Relaxed crystal structures

AgBr2 (C2/m), relaxed in r2SCAN+rVV10:
{"group": "C2/m", "cell": {"a": 7.36, "b": 3.737, "c": 6.892, "beta": 120.53}, "sites": [["Ag", "2a", 0, 0, 0], ["Br", "4i", 0.5017, 0, 0.2634]]}

AuBr2 (C2/m), relaxed in r2SCAN+rVV10:
{"group": "C2/m", "cell": {"a": 7.465, "b": 3.748, "c": 6.973, "beta": 118.89}, "sites": [["Au", "2a", 0, 0, 0], ["Br", "4i", 0.5255, 0, 0.2649]]}

CuBr2 (C2/m), relaxed in r2SCAN+rVV10:
{"group": "C2/m", "cell": {"a": 7.095, "b": 3.475, "c": 6.984, "beta": 119.11}, "sites": [["Cu", "2a", 0, 0, 0], ["Br", "4i", 0.2694, 0, 0.7595]]}

AgCl2 (C2/m), relaxed in r2SCAN+rVV10:
{"group": "C2/m", "cell": {"a": 7.164, "b": 3.561, "c": 6.73, "beta": 123.28}, "sites": [["Ag", "2a", 0, 0, 0], ["Cl", "4i", 0.5061, 0, 0.2556]]}

AgI2 (C2/m), relaxed in r2SCAN+rVV10:
{"group": "C2/m", "cell": {"a": 7.782, "b": 4.029, "c": 7.41, "beta": 119.61}, "sites": [["Ag", "2a", 0, 0, 0], ["I", "4i", 0.5017, 0, 0.2613]]}

AuI2 (C2/m), relaxed in r2SCAN+rVV10:
{"group": "C2/m", "cell": {"a": 8.007, "b": 3.971, "c": 7.448, "beta": 118.53}, "sites": [["Au", "2a", 0, 0, 0], ["I", "4i", 0.5132, 0, 0.2602]]}
